Relaxed structures: Au(111) on WO3(010) (monoclinic tungsten trioxide structure)

The metal film is strained to fit the substrate, and the learned potential PET-MAD placed it. DFT then relaxed the substrate's upper half and the film's two nearest planes, with the rest of the film rigid.

The substrate's slab alone (96 O and 32 W atoms), relaxed in r2SCAN+rVV10:
128
Lattice="-10.4016 0 0 -0.4908 -10.6573 0 0 0 36.5895" pbc="T T F"
O -8.377 -10.39 5.506
O -5.122 -7.87 5.5
O -2.93 -5.062 5.506
O -10.078 -2.541 5.5
W -8.098 -10.426 7.167
W -5.316 -7.783 7.171
O -1.437 -6.628 7.172
O -6.818 -6.534 7.168
W -2.652 -5.098 7.167
W -10.271 -2.454 7.171
O -6.393 -1.299 7.172
O -1.372 -1.205 7.168
O -6.759 -9.203 7.33
O -1.313 -3.875 7.33
O -1.656 -9.302 7.449
O -6.612 -3.973 7.449
O -4.166 -9.261 7.634
O -4.087 -6.492 7.599
O -9.122 -3.933 7.634
O -9.043 -1.163 7.599
O -9.434 -9.123 7.674
O -3.988 -3.794 7.674
W -0.505 -8.024 7.947
W -5.461 -2.696 7.947
O -9.386 -6.577 7.955
W -8.034 -5.403 7.977
O -3.939 -1.248 7.955
W -2.587 -0.074 7.977
O -7.841 -10.633 9.489
O -5.745 -7.77 9.48
O -2.395 -5.304 9.489
O -0.299 -2.441 9.48
O -0.814 -7.94 9.642
O -7.598 -5.347 9.649
O -5.77 -2.612 9.642
O -2.152 -0.018 9.649
W -8.059 -10.465 11.204
O -9.368 -9.124 11.185
O -4.125 -9.114 11.218
W -5.416 -7.758 11.188
W -2.613 -5.136 11.204
O -9.081 -3.785 11.218
O -3.922 -3.795 11.185
W -10.371 -2.43 11.188
O -9.55 -6.483 11.272
O -4.259 -6.399 11.279
O -4.104 -1.154 11.272
O -9.214 -1.071 11.279
O -6.713 -9.351 11.624
O -1.267 -4.022 11.624
W -8.206 -5.394 11.748
W -2.76 -0.066 11.748
O -1.587 -9.434 11.836
W -0.435 -8.072 11.793
O -6.894 -6.754 11.801
O -1.736 -6.699 11.801
O -6.543 -4.106 11.836
W -5.391 -2.744 11.793
O -6.691 -1.37 11.801
O -1.448 -1.425 11.801
O -3.487 -10.547 13.435
O -10.335 -7.936 13.429
O -8.443 -5.219 13.435
O -4.888 -2.607 13.429
O -8.688 -10.547 13.567
O -5.134 -7.936 13.574
O -3.242 -5.219 13.567
O -10.089 -2.607 13.574
O -6.788 -9.435 15.168
W -5.636 -8.073 15.209
O -1.694 -6.754 15.2
O -6.937 -6.699 15.201
O -1.342 -4.106 15.168
W -0.19 -2.744 15.209
O -6.649 -1.425 15.2
O -1.491 -1.371 15.201
W -3.005 -5.395 15.254
W -7.961 -0.066 15.254
O -1.512 -9.351 15.377
O -6.468 -4.022 15.377
O -4.349 -6.483 15.731
O -9.46 -6.4 15.726
O -9.305 -1.155 15.731
O -4.014 -1.071 15.726
W -2.858 -10.465 15.798
O -9.326 -9.114 15.785
O -4.167 -9.124 15.818
W -10.617 -7.759 15.814
W -7.814 -5.136 15.798
O -9.123 -3.795 15.818
O -3.88 -3.786 15.785
W -5.171 -2.43 15.814
O -6.017 -7.942 17.361
O -2.397 -5.348 17.354
O -0.57 -2.613 17.361
O -7.353 -0.02 17.354
O -2.638 -10.632 17.513
O -0.548 -7.772 17.522
O -7.593 -5.303 17.513
O -5.504 -2.443 17.522
O -4.184 -6.581 19.048
W -2.834 -5.405 19.026
O -9.139 -1.252 19.048
W -7.789 -0.076 19.026
W -5.707 -8.026 19.055
W -0.261 -2.698 19.055
O -4.236 -9.127 19.326
O -9.191 -3.799 19.326
O -9.371 -9.265 19.367
O -9.288 -6.496 19.398
O -3.925 -3.936 19.367
O -3.841 -1.168 19.398
O -6.86 -9.301 19.555
O -1.414 -3.972 19.555
O -1.562 -9.204 19.678
O -6.517 -3.875 19.678
W -2.899 -10.429 19.835
W -10.518 -7.784 19.832
O -6.637 -6.628 19.831
O -1.617 -6.533 19.836
W -7.854 -5.1 19.835
W -5.072 -2.455 19.832
O -1.191 -1.299 19.831
O -6.572 -1.205 19.836
O -3.186 -10.397 21.495
O -10.317 -7.869 21.502
O -8.141 -5.068 21.495
O -4.871 -2.541 21.502

The strained film alone (60 Au atoms), relaxed in r2SCAN+rVV10:
60
Lattice="-10.4016 0 0 -0.4908 -10.6573 0 0 0 36.5895" pbc="T T F"
Au -10.539 -10.244 23.778
Au -7.732 -9.533 23.778
Au -4.926 -8.823 23.778
Au -2.119 -8.112 23.778
Au -9.714 -7.402 23.778
Au -6.908 -6.691 23.778
Au -4.101 -5.981 23.778
Au -1.295 -5.27 23.778
Au -8.89 -4.56 23.778
Au -6.084 -3.849 23.778
Au -3.277 -3.139 23.778
Au -0.471 -2.428 23.778
Au -8.066 -1.718 23.778
Au -5.259 -1.007 23.778
Au -2.453 -0.297 23.778
Au -4.56 -10.464 26.142
Au -1.753 -9.754 26.142
Au -9.348 -9.043 26.142
Au -6.542 -8.333 26.142
Au -3.736 -7.622 26.142
Au -0.929 -6.912 26.142
Au -8.524 -6.201 26.142
Au -5.718 -5.491 26.142
Au -2.911 -4.78 26.142
Au -10.506 -4.07 26.142
Au -7.7 -3.359 26.142
Au -4.893 -2.649 26.142
Au -2.087 -1.938 26.142
Au -9.682 -1.228 26.142
Au -6.876 -0.517 26.142
Au -6.172 -9.976 28.459
Au -3.365 -9.265 28.459
Au -0.559 -8.555 28.459
Au -8.154 -7.845 28.459
Au -5.348 -7.134 28.459
Au -2.541 -6.424 28.459
Au -10.136 -5.713 28.459
Au -7.33 -5.003 28.459
Au -4.523 -4.292 28.459
Au -1.717 -3.582 28.459
Au -9.312 -2.871 28.459
Au -6.505 -2.161 28.459
Au -3.699 -1.45 28.459
Au -0.892 -0.74 28.459
Au -8.488 -0.029 28.459
Au -10.575 -10.213 30.826
Au -7.768 -9.502 30.826
Au -4.962 -8.792 30.826
Au -2.155 -8.081 30.826
Au -9.75 -7.371 30.826
Au -6.944 -6.66 30.826
Au -4.137 -5.95 30.826
Au -1.331 -5.239 30.826
Au -8.926 -4.529 30.826
Au -6.119 -3.818 30.826
Au -3.313 -3.108 30.826
Au -0.507 -2.397 30.826
Au -8.102 -1.687 30.826
Au -5.295 -0.977 30.826
Au -2.489 -0.266 30.826
